Relaxed structures from a DFT study of O on N's site next to a vacancy of N in AlN (P63mc)

They can include metastable forms and reference structures, such as a clean host or a free molecule. Learned potentials proposed many of the starting structures, and made any amorphous part.

A periodic cell (Al150N148O), relaxed in DD-r2SCAN (23.6% exact exchange):
299
Lattice="15.468 0 0 -7.734 13.3956 0 0 0 14.8518" pbc="T T T"
Al 6.187 1.787 0.001
Al 9.28 1.787 0.002
Al 1.541 4.462 0.002
Al 4.635 4.459 0.011
Al 7.733 4.462 0.005
Al -0.007 7.142 0.002
Al 3.081 7.138 0.016
Al 1.538 9.824 0.011
Al -0.001 12.504 0.001
Al 3.09 12.504 0.005
N 0 1.787 1.887
N 3.096 1.789 1.889
N 6.19 1.789 1.894
N 9.282 1.788 1.895
N 12.373 1.787 1.89
N -1.548 4.465 1.89
N 1.545 4.465 1.894
N 4.641 4.465 1.901
N 7.734 4.466 1.896
N 10.826 4.465 1.89
N -3.093 7.145 1.887
N -0.001 7.144 1.894
N 3.091 7.144 1.905
N 6.187 7.146 1.882
N 9.283 7.141 1.875
N -4.632 9.827 1.867
N -1.544 9.826 1.889
N 1.546 9.826 1.901
N 4.641 9.823 1.882
N 7.74 9.828 1.888
N -6.18 12.509 1.867
N -3.089 12.506 1.887
N 0.003 12.505 1.894
N 3.093 12.504 1.896
N 6.185 12.508 1.875
Al 9.3 8.924 2.434
Al 7.738 11.631 2.434
Al 1.55 0.897 2.465
Al 4.643 0.896 2.473
Al 7.736 0.895 2.478
Al 10.828 0.893 2.479
Al 13.92 0.896 2.468
Al -0.001 3.573 2.475
Al 3.094 3.575 2.478
Al 6.189 3.574 2.481
Al 9.28 3.574 2.479
Al 12.373 3.572 2.474
Al -1.548 6.251 2.475
Al 1.545 6.251 2.481
Al 4.644 6.254 2.478
Al 7.732 6.255 2.467
Al 10.829 6.25 2.468
Al -3.089 8.932 2.465
Al 0.001 8.931 2.478
Al 3.097 8.933 2.478
Al 6.183 8.929 2.452
Al -4.637 11.613 2.457
Al -1.543 11.612 2.473
Al 1.549 11.612 2.481
Al 4.642 11.607 2.467
N 9.312 8.924 4.321
N 7.743 11.641 4.321
N 1.553 0.901 4.358
N 4.646 0.899 4.364
N 7.738 0.896 4.37
N 10.83 0.89 4.373
N 13.922 0.895 4.362
N 0.001 3.574 4.366
N 3.098 3.58 4.369
N 6.192 3.579 4.373
N 9.279 3.577 4.373
N 12.374 3.573 4.366
N -1.546 6.252 4.366
N 1.549 6.254 4.371
N 4.653 6.265 4.373
N 7.732 6.263 4.364
N 10.829 6.252 4.362
N -3.084 8.933 4.358
N 0.008 8.932 4.369
N 3.111 8.935 4.373
N 6.212 8.946 4.354
N -4.634 11.614 4.351
N -1.54 11.613 4.364
N 1.555 11.612 4.373
N 4.649 11.603 4.364
Al 7.779 9.85 4.776
Al 0.003 1.788 4.946
Al 3.1 1.794 4.948
Al -3.092 7.147 4.946
Al 9.283 7.146 4.933
Al -4.625 9.829 4.934
Al -1.538 9.826 4.948
Al -6.176 12.514 4.934
Al -3.086 12.508 4.943
Al 6.189 12.505 4.933
Al 6.192 1.793 4.953
Al 9.284 1.789 4.956
Al 12.376 1.787 4.95
Al -1.547 4.466 4.95
Al 1.548 4.468 4.953
Al 4.646 4.476 4.954
Al 7.734 4.479 4.959
Al 10.828 4.467 4.95
Al 0.002 7.145 4.953
Al 3.098 7.148 4.955
Al 6.194 7.166 4.963
Al 1.558 9.824 4.954
Al 4.662 9.82 4.963
Al 0.007 12.505 4.953
Al 3.105 12.497 4.959
O 7.918 9.93 6.588
N 0.001 1.781 6.838
N 3.1 1.792 6.838
N 6.194 1.796 6.844
N 9.287 1.791 6.848
N 12.378 1.781 6.841
N -1.55 4.464 6.841
N 1.545 4.465 6.843
N 4.646 4.481 6.842
N 10.824 4.472 6.841
N -3.098 7.149 6.838
N -0.002 7.145 6.843
N 3.093 7.145 6.843
N 9.268 7.166 6.827
N -4.636 9.831 6.827
N -1.54 9.827 6.838
N 1.562 9.822 6.842
N -6.179 12.504 6.827
N -3.084 12.509 6.835
N 0.011 12.505 6.844
N 6.199 12.482 6.827
N 7.732 4.496 6.856
N 6.193 7.205 6.863
N 4.695 9.8 6.863
N 3.118 12.487 6.856
Al 1.554 0.898 7.423
Al 4.647 0.901 7.424
Al 7.739 0.897 7.428
Al 10.833 0.884 7.43
Al 13.923 0.884 7.422
Al -0.002 3.57 7.425
Al 3.097 3.58 7.427
Al 6.188 3.585 7.431
Al 9.275 3.583 7.43
Al 12.371 3.571 7.425
Al -1.551 6.252 7.425
Al 1.546 6.252 7.431
Al 4.644 6.272 7.436
Al 10.82 6.259 7.422
Al -3.087 8.935 7.423
Al 0.008 8.931 7.427
Al 3.112 8.925 7.436
Al 9.306 8.929 7.421
Al -4.627 11.618 7.419
Al -1.538 11.613 7.424
Al 1.558 11.605 7.431
Al 7.745 11.633 7.421
Al 7.716 6.291 7.455
Al 6.304 8.999 7.516
Al 4.665 11.576 7.455
N 1.552 0.896 9.312
N 4.645 0.898 9.315
N 7.736 0.895 9.318
N 10.831 0.874 9.32
N 13.914 0.876 9.311
N -0.01 3.564 9.315
N 3.085 3.565 9.316
N 6.183 3.577 9.321
N 9.266 3.586 9.32
N 12.364 3.567 9.315
N -1.56 6.248 9.315
N 1.53 6.243 9.321
N 4.603 6.219 9.318
N 7.673 6.318 9.346
N 10.808 6.255 9.311
N -3.09 8.935 9.312
N -0.012 8.928 9.316
N 3.046 8.916 9.318
N 9.324 8.937 9.297
N 4.666 11.525 9.346
N -4.627 11.618 9.308
N -1.541 11.613 9.315
N 1.549 11.605 9.321
N 7.761 11.645 9.298
Al 7.678 9.792 9.701
Al -0.005 1.776 9.895
Al 3.094 1.785 9.9
Al 6.192 1.792 9.903
Al 9.282 1.788 9.9
Al 12.372 1.778 9.9
Al -1.555 4.461 9.899
Al 1.538 4.458 9.901
Al 4.629 4.453 9.908
Al 7.713 4.496 9.907
Al 10.819 4.468 9.9
Al -3.106 7.147 9.895
Al -0.011 7.142 9.901
Al 3.078 7.136 9.91
Al 9.262 7.159 9.903
Al -4.627 9.836 9.902
Al -1.548 9.826 9.9
Al 1.529 9.821 9.908
Al -6.171 12.509 9.902
Al -3.084 12.509 9.898
Al 0.006 12.505 9.903
Al 3.109 12.47 9.907
Al 6.19 12.481 9.903
Al 6.065 7.206 9.981
Al 4.631 9.688 9.981
N 7.692 9.8 11.683
N -0.005 1.78 11.786
N 3.089 1.779 11.792
N 6.186 1.786 11.794
N 9.28 1.786 11.79
N 12.372 1.784 11.791
N -1.553 4.462 11.79
N 1.538 4.458 11.794
N 4.628 4.452 11.8
N 7.73 4.461 11.795
N 10.823 4.466 11.791
N -3.102 7.144 11.786
N -0.011 7.142 11.794
N 3.079 7.137 11.805
N 9.271 7.141 11.79
N -4.649 9.826 11.788
N -1.556 9.824 11.792
N 1.528 9.82 11.8
N -6.19 12.496 11.788
N -3.093 12.504 11.789
N -0.001 12.503 11.794
N 3.087 12.503 11.795
N 6.179 12.497 11.79
N 6.168 7.097 11.865
N 4.589 9.832 11.865
Al 6.159 8.915 12.336
Al 9.249 8.936 12.333
Al 7.723 11.581 12.333
Al 1.54 0.887 12.371
Al 4.639 0.893 12.375
Al 7.733 0.894 12.377
Al 10.823 0.892 12.374
Al 13.918 0.888 12.371
Al -0.008 3.567 12.374
Al 3.083 3.563 12.38
Al 6.182 3.572 12.381
Al 9.277 3.571 12.374
Al 12.369 3.57 12.374
Al -1.556 6.249 12.374
Al 1.533 6.244 12.38
Al 4.615 6.23 12.407
Al 7.73 6.239 12.387
Al 10.821 6.253 12.371
Al -3.103 8.929 12.371
Al -0.014 8.928 12.38
Al 3.062 8.92 12.407
Al -4.64 11.61 12.37
Al -1.548 11.61 12.375
Al 1.543 11.607 12.381
Al 4.627 11.614 12.387
N 9.269 8.934 14.24
N 7.731 11.599 14.24
N 1.543 0.893 14.261
N 4.64 0.894 14.267
N 7.733 0.894 14.269
N 10.824 0.893 14.267
N 13.919 0.894 14.262
N -0.005 3.57 14.266
N 3.088 3.569 14.272
N 6.184 3.572 14.273
N 9.278 3.571 14.267
N 12.37 3.571 14.266
N -1.552 6.249 14.266
N 1.537 6.247 14.273
N 4.623 6.242 14.291
N 7.736 6.244 14.276
N 10.826 6.251 14.262
N -3.096 8.929 14.261
N -0.007 8.929 14.272
N 3.077 8.921 14.291
N 6.185 8.93 14.253
N -4.638 11.612 14.258
N -1.547 11.61 14.267
N 1.544 11.608 14.273
N 4.634 11.617 14.276
Al -0.003 1.785 14.847
Al 3.091 1.784 14.85
Al 12.371 1.785 14.849
Al -1.551 4.464 14.85
Al 10.824 4.465 14.849
Al -3.097 7.143 14.847
Al 6.182 7.143 14.834
Al 9.278 7.145 14.834
Al -4.645 9.824 14.827
Al -1.551 9.824 14.85
Al 4.636 9.821 14.834
Al 7.725 9.819 14.837
Al -6.19 12.5 14.827
Al -3.093 12.504 14.847
Al 6.185 12.501 14.834

A periodic cell (Al150N148O, charge -1, net moment 1 μB), relaxed in DD-r2SCAN (23.6% exact exchange):
299
Lattice="15.468 0 0 -7.734 13.3956 0 0 0 14.8518" pbc="T T T"
Al 0 1.79 -0.001
Al 3.094 1.799 0.004
Al 6.184 1.793 0.003
Al 9.279 1.787 0.001
Al 12.374 1.786 0
Al -1.54 4.466 -0.001
Al 1.554 4.481 0.001
Al 10.826 4.466 0.001
Al -3.084 7.142 0.003
Al 0.037 7.133 0.003
Al 9.273 7.143 0.003
Al -4.638 9.821 0.002
Al -1.531 9.814 0.002
Al 1.575 9.797 0.003
Al 4.63 9.809 0.001
Al 7.723 9.816 0.004
Al -6.187 12.502 0.003
Al -3.09 12.502 0.002
Al 0.007 12.494 0.003
Al 3.096 12.496 -0.001
Al 6.184 12.5 -0.001
N -0.008 1.776 1.889
N 3.096 1.799 1.897
N 6.182 1.803 1.895
N 9.276 1.791 1.891
N 12.37 1.788 1.892
N 1.512 4.417 1.885
N -1.553 4.462 1.891
N 4.621 4.524 1.88
N 7.725 4.47 1.887
N 10.821 4.466 1.891
N -3.079 7.139 1.893
N 0.073 7.119 1.901
N 6.126 7.132 1.88
N 9.263 7.139 1.895
N -4.636 9.818 1.894
N -1.521 9.809 1.895
N 1.605 9.772 1.901
N 7.723 9.814 1.897
N 4.665 9.877 1.885
N -6.185 12.501 1.894
N -3.087 12.501 1.894
N 0.012 12.492 1.893
N 3.093 12.509 1.891
N 6.192 12.514 1.889
Al 4.263 6.469 2.209
Al 1.548 0.9 2.47
Al 4.639 0.901 2.471
Al 7.73 0.895 2.47
Al 10.821 0.895 2.474
Al 13.918 0.894 2.474
Al -0.013 3.559 2.478
Al 3.096 3.616 2.471
Al 6.154 3.619 2.461
Al 9.268 3.579 2.47
Al 12.369 3.576 2.474
Al -1.511 6.249 2.474
Al 1.665 6.199 2.524
Al 7.676 6.256 2.461
Al 10.824 6.253 2.47
Al -3.081 8.926 2.473
Al 0.043 8.905 2.481
Al 3.198 8.854 2.525
Al 6.15 8.906 2.471
Al 9.273 8.927 2.471
Al -4.638 11.608 2.474
Al -1.537 11.6 2.473
Al 1.567 11.579 2.474
Al 4.645 11.627 2.478
Al 7.729 11.605 2.47
N 1.545 0.894 4.365
N 4.639 0.895 4.365
N 7.731 0.898 4.362
N 10.824 0.898 4.366
N 13.917 0.895 4.367
N -0.014 3.557 4.371
N 3.097 3.588 4.377
N 6.181 3.581 4.363
N 9.275 3.575 4.364
N 12.368 3.573 4.366
N 1.481 6.216 4.437
N -1.56 6.251 4.365
N 7.723 6.252 4.363
N 10.821 6.251 4.362
N -3.096 8.931 4.365
N -0.001 8.931 4.374
N 6.175 8.919 4.377
N 9.278 8.93 4.365
N 3.091 9.005 4.437
N -4.641 11.61 4.365
N -1.549 11.611 4.365
N 1.54 11.621 4.365
N 4.647 11.629 4.371
N 7.732 11.61 4.365
O 4.733 6.198 4.661
Al 3.099 7.141 4.765
Al 3.091 1.789 4.944
Al 6.186 1.789 4.941
Al 9.278 1.789 4.947
Al 12.371 1.788 4.949
Al -1.55 4.466 4.948
Al 7.731 4.467 4.946
Al 10.824 4.466 4.947
Al -3.099 7.144 4.945
Al 9.278 7.143 4.941
Al -4.642 9.823 4.947
Al -1.547 9.823 4.947
Al 7.73 9.824 4.944
Al -6.188 12.503 4.946
Al -3.094 12.504 4.947
Al -0.003 12.508 4.945
Al 3.091 12.504 4.948
Al -0.005 1.781 4.952
Al 4.647 4.426 4.988
Al 1.526 4.451 4.97
Al -0.019 7.144 4.968
Al 6.224 7.158 4.988
Al 1.537 9.84 4.968
Al 4.642 9.848 4.97
Al 6.189 12.51 4.952
N -0.003 1.781 6.844
N 3.092 1.778 6.836
N 6.188 1.784 6.835
N 9.279 1.788 6.84
N 12.372 1.787 6.842
N -1.552 4.465 6.841
N 7.734 4.465 6.838
N 10.825 4.466 6.84
N -3.099 7.145 6.838
N 3.099 7.141 6.771
N 9.283 7.144 6.835
N -4.641 9.824 6.839
N -1.555 9.828 6.839
N 7.74 9.828 6.836
N -6.187 12.502 6.839
N -3.095 12.503 6.839
N -0.003 12.506 6.838
N 3.091 12.507 6.841
N 6.19 12.507 6.844
N 1.542 4.446 6.854
N 4.641 4.442 6.863
N -0.018 7.153 6.855
N 6.208 7.155 6.863
N 1.531 9.834 6.855
N 4.654 9.837 6.854
Al 1.545 0.891 7.424
Al 4.64 0.892 7.422
Al 7.733 0.893 7.424
Al 10.825 0.894 7.425
Al 13.919 0.894 7.428
Al -0.007 3.569 7.428
Al 3.088 3.561 7.429
Al 6.193 3.565 7.431
Al 9.28 3.572 7.425
Al 12.372 3.573 7.425
Al 7.743 6.249 7.431
Al -1.552 6.251 7.427
Al 1.557 6.258 7.375
Al 4.631 6.257 7.386
Al 10.827 6.252 7.424
Al -3.095 8.93 7.424
Al -0.008 8.935 7.427
Al 3.093 8.917 7.375
Al 6.194 8.941 7.429
Al 9.281 8.931 7.422
Al -4.641 11.609 7.424
Al -1.548 11.611 7.424
Al 1.544 11.614 7.427
Al 4.64 11.617 7.428
Al 7.735 11.611 7.424
N 1.546 0.891 9.316
N 4.641 0.891 9.314
N 7.734 0.892 9.316
N 10.826 0.895 9.317
N 13.919 0.894 9.319
N -0.008 3.568 9.315
N 3.091 3.562 9.31
N 6.196 3.565 9.314
N 9.282 3.571 9.316
N 12.371 3.572 9.317
N -1.554 6.248 9.315
N 4.643 6.249 9.287
N 7.744 6.246 9.314
N 1.546 6.25 9.282
N 10.828 6.252 9.316
N -3.095 8.93 9.317
N -0.007 8.934 9.312
N 3.094 8.931 9.282
N 6.195 8.938 9.31
N 9.282 8.93 9.314
N -4.64 11.609 9.317
N -1.547 11.61 9.317
N 1.546 11.617 9.315
N 4.64 11.618 9.315
N 7.735 11.611 9.316
Al 0 1.786 9.902
Al 3.093 1.783 9.902
Al 6.187 1.784 9.904
Al 9.279 1.786 9.903
Al 12.373 1.787 9.903
Al -1.549 4.465 9.902
Al 1.545 4.467 9.877
Al 4.64 4.461 9.872
Al 7.735 4.464 9.903
Al 10.827 4.466 9.903
Al -3.093 7.144 9.904
Al 0.002 7.143 9.878
Al 3.092 7.145 9.86
Al 6.19 7.146 9.872
Al 9.283 7.145 9.904
Al -4.64 9.823 9.903
Al -1.547 9.823 9.903
Al 1.548 9.822 9.878
Al 4.638 9.823 9.877
Al 7.736 9.825 9.902
Al -6.187 12.502 9.903
Al -3.093 12.502 9.903
Al 0.001 12.502 9.904
Al 3.092 12.504 9.902
Al 6.187 12.503 9.902
N 3.095 7.143 11.743
N 0 1.784 11.792
N 3.094 1.781 11.79
N 6.188 1.782 11.793
N 9.279 1.786 11.794
N 12.373 1.787 11.793
N -1.548 4.466 11.792
N 1.546 4.459 11.763
N 4.64 4.451 11.752
N 7.733 4.465 11.791
N 10.827 4.466 11.794
N -3.092 7.144 11.796
N -0.003 7.146 11.765
N 9.284 7.145 11.793
N 6.199 7.151 11.752
N -4.639 9.823 11.794
N -1.546 9.823 11.794
N 1.543 9.825 11.765
N 4.645 9.826 11.763
N 7.738 9.825 11.79
N -6.186 12.502 11.795
N -3.092 12.501 11.794
N 0.001 12.501 11.796
N 3.092 12.502 11.792
N 6.189 12.503 11.792
Al 1.549 6.25 12.337
Al 4.649 6.246 12.309
Al 3.096 8.928 12.337
Al 1.548 0.894 12.38
Al 4.64 0.893 12.381
Al 7.733 0.891 12.382
Al 10.827 0.891 12.379
Al 13.921 0.893 12.378
Al 0.005 3.575 12.373
Al 3.094 3.576 12.362
Al 6.18 3.575 12.372
Al 9.278 3.574 12.379
Al 12.375 3.574 12.379
Al -1.537 6.254 12.378
Al 7.728 6.256 12.372
Al 10.829 6.253 12.382
Al -3.09 8.93 12.381
Al 0.008 8.925 12.369
Al 6.183 8.928 12.362
Al 9.28 8.931 12.381
Al -4.639 11.609 12.38
Al -1.545 11.607 12.381
Al 1.549 11.599 12.378
Al 4.64 11.603 12.373
Al 7.734 11.608 12.38
N 1.538 6.242 14.202
N 4.682 6.227 14.156
N 3.097 8.941 14.202
N 1.549 0.893 14.271
N 4.639 0.892 14.271
N 7.732 0.889 14.273
N 10.826 0.892 14.269
N 13.92 0.893 14.266
N 0.002 3.571 14.26
N 3.093 3.574 14.251
N 6.183 3.57 14.261
N 9.278 3.574 14.268
N 12.374 3.574 14.269
N -1.536 6.255 14.272
N 7.734 6.255 14.261
N 10.83 6.254 14.273
N -3.089 8.93 14.271
N 0.011 8.924 14.264
N 6.185 8.93 14.251
N 9.281 8.932 14.271
N -4.638 11.608 14.271
N -1.544 11.605 14.271
N 1.549 11.598 14.272
N 4.642 11.608 14.26
N 7.735 11.608 14.271
Al 4.632 4.489 14.841
Al 7.724 4.471 14.847
Al 3.121 7.128 14.813
Al 6.162 7.139 14.841

A periodic cell (Al150N148O, charge +2), relaxed in r2SCAN:
299
Lattice="15.5355 0 0 -7.7677 13.4541 0 0 0 14.9367" pbc="T T T"
Al 0.001 1.793 0.003
Al 3.106 1.793 0.002
Al 6.213 1.794 0.001
Al 9.32 1.795 0.002
Al 12.428 1.794 0.003
Al -1.555 4.484 0.005
Al 1.553 4.482 0.014
Al 4.659 4.485 0.004
Al 7.767 4.485 0.001
Al 10.873 4.485 0.001
Al -3.11 7.176 0.003
Al -0.003 7.175 0.016
Al 3.107 7.177 0.022
Al 6.214 7.175 0.005
Al 9.321 7.176 0.001
Al -4.661 9.867 0.001
Al -1.557 9.868 0.005
Al 1.553 9.867 0.015
Al 4.662 9.867 0.014
Al 7.77 9.868 0.004
Al -6.213 12.558 0.001
Al -3.109 12.558 0.001
Al -0.003 12.559 0.004
Al 3.107 12.559 0.007
Al 6.217 12.559 0.004
N 0 1.795 1.902
N 3.106 1.796 1.902
N 6.213 1.794 1.9
N 9.32 1.794 1.9
N 12.428 1.793 1.901
N -1.553 4.485 1.904
N 1.553 4.487 1.912
N 4.658 4.487 1.904
N 7.766 4.485 1.9
N 10.874 4.485 1.9
N -3.107 7.175 1.902
N 0.001 7.175 1.914
N 3.105 7.177 1.921
N 6.211 7.176 1.905
N 9.32 7.176 1.9
N -4.661 9.866 1.9
N -1.552 9.865 1.904
N 1.554 9.864 1.915
N 4.657 9.865 1.913
N 7.766 9.866 1.903
N -6.215 12.558 1.9
N -3.107 12.557 1.9
N 0 12.556 1.903
N 3.107 12.556 1.905
N 6.213 12.557 1.903
Al 1.553 0.896 2.49
Al 4.661 0.896 2.489
Al 7.767 0.899 2.489
Al 10.873 0.9 2.489
Al 13.981 0.898 2.49
Al -0.003 3.585 2.493
Al 3.108 3.585 2.493
Al 6.216 3.586 2.488
Al 9.321 3.588 2.488
Al 12.425 3.587 2.489
Al -1.559 6.277 2.493
Al 1.55 6.276 2.501
Al 4.664 6.276 2.495
Al 7.77 6.277 2.488
Al 10.873 6.278 2.488
Al -3.11 8.969 2.49
Al -0.005 8.971 2.496
Al 3.107 8.972 2.502
Al 6.218 8.969 2.492
Al 9.322 8.969 2.489
Al -4.661 11.66 2.489
Al -1.556 11.662 2.49
Al 1.552 11.666 2.492
Al 4.661 11.664 2.492
Al 7.769 11.661 2.49
N 1.553 0.897 4.391
N 4.66 0.897 4.39
N 7.767 0.897 4.39
N 10.874 0.897 4.39
N 13.981 0.897 4.391
N -0.001 3.587 4.397
N 3.106 3.587 4.398
N 6.214 3.588 4.39
N 9.32 3.587 4.389
N 12.427 3.587 4.39
N -1.556 6.278 4.397
N 1.551 6.277 4.415
N 4.66 6.278 4.402
N 7.767 6.278 4.39
N 10.874 6.278 4.389
N -3.108 8.969 4.392
N -0.002 8.968 4.403
N 3.107 8.968 4.42
N 6.214 8.969 4.397
N 9.321 8.969 4.39
N -4.661 11.66 4.39
N -1.554 11.66 4.392
N 1.553 11.661 4.397
N 4.66 11.66 4.397
N 7.767 11.66 4.392
Al -0.001 1.789 4.976
Al 3.108 1.788 4.976
Al 6.214 1.793 4.976
Al 9.32 1.795 4.976
Al 12.427 1.794 4.976
Al -1.56 4.48 4.975
Al 1.551 4.471 4.973
Al 4.665 4.477 4.976
Al 7.769 4.483 4.975
Al 10.872 4.484 4.975
Al -3.114 7.176 4.976
Al -0.012 7.176 4.972
Al 3.111 7.167 4.96
Al 6.222 7.174 4.976
Al 9.322 7.175 4.975
Al -4.662 9.868 4.976
Al -1.563 9.871 4.977
Al 1.544 9.875 4.965
Al 4.672 9.873 4.966
Al 7.774 9.869 4.976
Al -6.213 12.556 4.977
Al -3.109 12.558 4.976
Al -0.005 12.562 4.977
Al 3.107 12.564 4.976
Al 6.218 12.56 4.977
N 0 1.793 6.88
N 3.106 1.794 6.88
N 6.213 1.794 6.878
N 9.32 1.793 6.878
N 12.428 1.793 6.878
N -1.556 4.483 6.879
N 1.553 4.487 6.897
N 4.66 4.485 6.881
N 7.766 4.485 6.878
N 10.873 4.484 6.877
N -3.108 7.175 6.88
N 0 7.172 6.897
N 3.1 7.169 6.912
N 6.213 7.176 6.881
N 9.32 7.176 6.878
N -4.661 9.866 6.879
N -1.553 9.865 6.882
N 1.551 9.866 6.894
N 4.66 9.864 6.897
N 7.766 9.866 6.881
N -6.214 12.557 6.879
N -3.107 12.557 6.879
N 0.001 12.555 6.881
N 3.107 12.556 6.88
N 6.213 12.555 6.881
Al 3.105 8.974 7.345
Al 1.54 6.269 7.38
Al 1.554 0.894 7.465
Al 4.662 0.895 7.464
Al 7.767 0.9 7.464
Al 10.873 0.902 7.465
Al 13.979 0.898 7.463
Al -0.013 3.579 7.459
Al 3.115 3.579 7.459
Al 6.22 3.584 7.464
Al 9.321 3.587 7.465
Al 12.421 3.585 7.464
Al -1.57 6.269 7.459
Al 4.68 6.267 7.458
Al 7.774 6.274 7.464
Al 10.871 6.276 7.464
Al -3.113 8.969 7.464
Al -0.013 8.972 7.455
Al 6.228 8.964 7.46
Al 9.324 8.968 7.464
Al -4.661 11.66 7.466
Al -1.556 11.664 7.464
Al 1.553 11.676 7.46
Al 4.661 11.674 7.46
Al 7.771 11.662 7.465
N 1.553 0.903 9.367
N 4.661 0.9 9.366
N 7.769 0.895 9.366
N 10.874 0.894 9.367
N 13.98 0.9 9.365
N 0.002 3.604 9.364
N 3.103 3.606 9.364
N 6.209 3.594 9.366
N 9.319 3.587 9.366
N 12.427 3.587 9.366
N -1.541 6.273 9.363
O 1.554 6.29 9.351
N 4.637 6.294 9.361
N 7.761 6.279 9.366
N 10.876 6.276 9.366
N -3.101 8.964 9.366
N 0.02 8.95 9.361
N 6.209 8.964 9.364
N 9.322 8.967 9.366
N 1.565 11.647 9.364
N -4.659 11.66 9.367
N -1.547 11.656 9.367
N 4.653 11.656 9.364
N 7.765 11.66 9.368
Al -0.002 1.789 9.958
Al 3.11 1.787 9.957
Al 6.215 1.795 9.958
Al 9.321 1.796 9.958
Al 12.424 1.795 9.959
Al 1.552 4.415 9.976
Al -1.567 4.477 9.964
Al 4.665 4.48 9.964
Al 7.77 4.483 9.958
Al 10.871 4.482 9.958
Al -3.117 7.173 9.958
Al -0.06 7.196 9.978
Al 3.144 7.215 9.956
Al 6.224 7.171 9.963
Al 9.322 7.173 9.958
Al -4.66 9.867 9.957
Al -1.568 9.873 9.961
Al 1.502 9.898 9.982
Al 4.744 9.913 9.987
Al 7.785 9.871 9.96
Al -6.211 12.558 9.957
Al -3.108 12.558 9.957
Al -0.007 12.565 9.961
Al 3.107 12.568 9.966
Al 6.225 12.568 9.96
N 1.554 4.505 11.841
N 0.012 7.168 11.842
N 3.089 7.185 11.821
N 1.56 9.862 11.85
N 4.651 9.861 11.85
N 0.001 1.8 11.854
N 3.105 1.802 11.854
N 6.213 1.796 11.855
N 9.321 1.794 11.857
N 12.428 1.794 11.857
N -1.554 4.485 11.857
N 4.657 4.492 11.855
N 7.765 4.486 11.856
N 10.874 4.485 11.856
N -3.102 7.174 11.854
N 6.207 7.176 11.855
N 9.32 7.176 11.856
N -4.659 9.866 11.855
N -1.546 9.861 11.854
N 7.763 9.865 11.855
N -6.215 12.559 11.855
N -3.105 12.557 11.855
N 0.003 12.554 11.855
N 3.107 12.556 11.859
N 6.211 12.556 11.855
Al 1.554 0.897 12.449
Al 4.661 0.897 12.448
Al 7.767 0.9 12.449
Al 9.32 3.588 12.449
Al 10.873 6.277 12.449
Al 9.323 8.968 12.45
Al -4.66 11.661 12.448
Al 10.873 0.903 12.452
Al 13.981 0.9 12.45
Al -0.007 3.587 12.455
Al 3.112 3.587 12.455
Al 6.217 3.587 12.45
Al 12.423 3.586 12.451
Al -1.562 6.272 12.456
Al 1.548 6.279 12.473
Al 4.664 6.276 12.452
Al 7.77 6.276 12.45
Al -3.11 8.968 12.45
Al -0.005 8.968 12.461
Al 3.104 8.974 12.463
Al 6.224 8.963 12.459
Al -1.555 11.662 12.451
Al 1.554 11.673 12.459
Al 4.659 11.673 12.46
Al 7.77 11.662 12.451
N 1.553 0.899 14.346
N 4.659 0.898 14.346
N 7.767 0.896 14.347
N 10.874 0.895 14.348
N 13.982 0.897 14.347
N 0.004 3.592 14.348
N 3.103 3.592 14.347
N 6.21 3.591 14.347
N 9.32 3.588 14.347
N 12.43 3.589 14.348
N -1.548 6.281 14.349
N 4.651 6.285 14.344
N 7.763 6.281 14.347
N 10.875 6.28 14.346
N -3.105 8.969 14.347
N 0.004 8.966 14.35
N 3.106 8.966 14.35
N 6.209 8.971 14.35
N 9.32 8.97 14.346
N -4.661 11.66 14.346
N -1.553 11.658 14.347
N 7.767 11.66 14.347
N 1.556 6.282 14.354
N 1.554 11.655 14.351
N 4.659 11.656 14.35
